Relaxed crystal structures

Sc2B2O (R-3m), relaxed in r2SCAN:
{"group": "R-3m", "cell": {"a": 3.127, "c": 18.452}, "sites": [["Sc", "6c", 0, 0, 0.4066], ["B", "6c", 0, 0, 0.1703], ["O", "3a", 0, 0, 0]]}

Sc3B4O (R-3m), relaxed in r2SCAN:
{"group": "R-3m", "cell": {"a": 3.132, "c": 28.97}, "sites": [["Sc", "3b", 0, 0, 0.5], ["Sc", "6c", 0, 0, 0.3794], ["B", "6c", 0, 0, 0.1066], ["B", "6c", 0, 0, 0.2287], ["O", "3a", 0, 0, 0]]}

CdSc4InO8 (F-43m), relaxed in r2SCAN:
{"group": "F-43m", "cell": {"a": 9.039}, "sites": [["Cd", "4a", 0, 0, 0], ["In", "4c", 0.25, 0.25, 0.25], ["Sc", "16e", 0.6257, 0.6257, 0.6257], ["O", "16e", 0.3908, 0.3908, 0.3908], ["O", "16e", 0.8589, 0.8589, 0.8589]]}

Sc2TiB4O (R-3m), relaxed in r2SCAN:
{"group": "R-3m", "cell": {"a": 3.077, "c": 28.313}, "sites": [["Ti", "3b", 0, 0, 0.5], ["Sc", "6c", 0, 0, 0.382], ["B", "6c", 0, 0, 0.111], ["B", "6c", 0, 0, 0.2246], ["O", "3a", 0, 0, 0]]}

NaSc2B2O2 (R-3m), relaxed in r2SCAN:
{"group": "R-3m", "cell": {"a": 3.134, "c": 27.125}, "sites": [["Na", "3a", 0, 0, 0], ["Sc", "6c", 0, 0, 0.433], ["B", "6c", 0, 0, 0.1649], ["O", "6c", 0, 0, 0.2747]]}

Sc2MgB2O2 (R-3m), relaxed in r2SCAN:
{"group": "R-3m", "cell": {"a": 3.093, "c": 25.857}, "sites": [["Mg", "3a", 0, 0, 0], ["Sc", "6c", 0, 0, 0.4337], ["B", "6c", 0, 0, 0.1639], ["O", "6c", 0, 0, 0.2878]]}

LiSc2O3 (Immm), relaxed in r2SCAN:
{"group": "Immm", "cell": {"a": 3.083, "b": 9.315, "c": 4.286}, "sites": [["Li", "2a", 0, 0, 0], ["Sc", "4g", 0, 0.3386, 0], ["O", "2c", 0.5, 0.5, 0], ["O", "4h", 0, 0.33, 0.5]]}

PdScO2 (R-3m), relaxed in PBEsol:
{"group": "R-3m", "cell": {"a": 3.13, "c": 18.108}, "sites": [["Pd", "3a", 0, 0, 0], ["Sc", "3b", 0, 0, 0.5], ["O", "6c", 0, 0, 0.1097]]}

Sc5TiB8O2 (P2/m), relaxed in r2SCAN:
{"group": "P2/m", "cell": {"a": 5.383, "b": 3.104, "c": 9.703, "beta": 100.66}, "sites": [["Ti", "1a", 0, 0, 0], ["Sc", "1e", 0.5, 0.5, 0], ["Sc", "2m", 0.1196, 0, 0.358], ["Sc", "2n", 0.6186, 0.5, 0.3583], ["B", "2m", 0.3875, 0, 0.1738], ["B", "2n", 0.8942, 0.5, 0.1726], ["B", "2m", 0.7295, 0, 0.1802], ["B", "2n", 0.2237, 0.5, 0.1795], ["O", "1g", 0.5, 0, 0.5], ["O", "1f", 0, 0.5, 0.5]]}

Sc3B4O (P-6m2), relaxed in r2SCAN:
{"group": "P-6m2", "cell": {"a": 3.117, "c": 9.87}, "sites": [["Sc", "1a", 0, 0, 0], ["Sc", "2g", 0, 0, 0.3526], ["B", "2h", "1/3", "2/3", 0.1773], ["B", "2i", "2/3", "1/3", 0.1834], ["O", "1d", "1/3", "2/3", 0.5]]}

Sc3B4O (P63/mmc), relaxed in r2SCAN:
{"group": "P6_3/mmc", "cell": {"a": 3.131, "c": 19.326}, "sites": [["Sc", "2c", "1/3", "2/3", 0.25], ["Sc", "4f", "1/3", "2/3", 0.0692], ["B", "4e", 0, 0, 0.1601], ["B", "4f", "1/3", "2/3", 0.6569], ["O", "2a", 0, 0, 0]]}

Sc3B4O (Imm2), relaxed in r2SCAN:
{"group": "Imm2", "cell": {"a": 3.361, "b": 3.101, "c": 17.602}, "sites": [["Sc", "2a", 0, 0, 0], ["Sc", "2b", 0, 0.5, 0.1696], ["Sc", "2b", 0, 0.5, 0.832], ["B", "2a", 0, 0, 0.5578], ["B", "2a", 0, 0, 0.4446], ["B", "2b", 0, 0.5, 0.5996], ["B", "2b", 0, 0.5, 0.403], ["O", "2a", 0, 0, 0.2516]]}
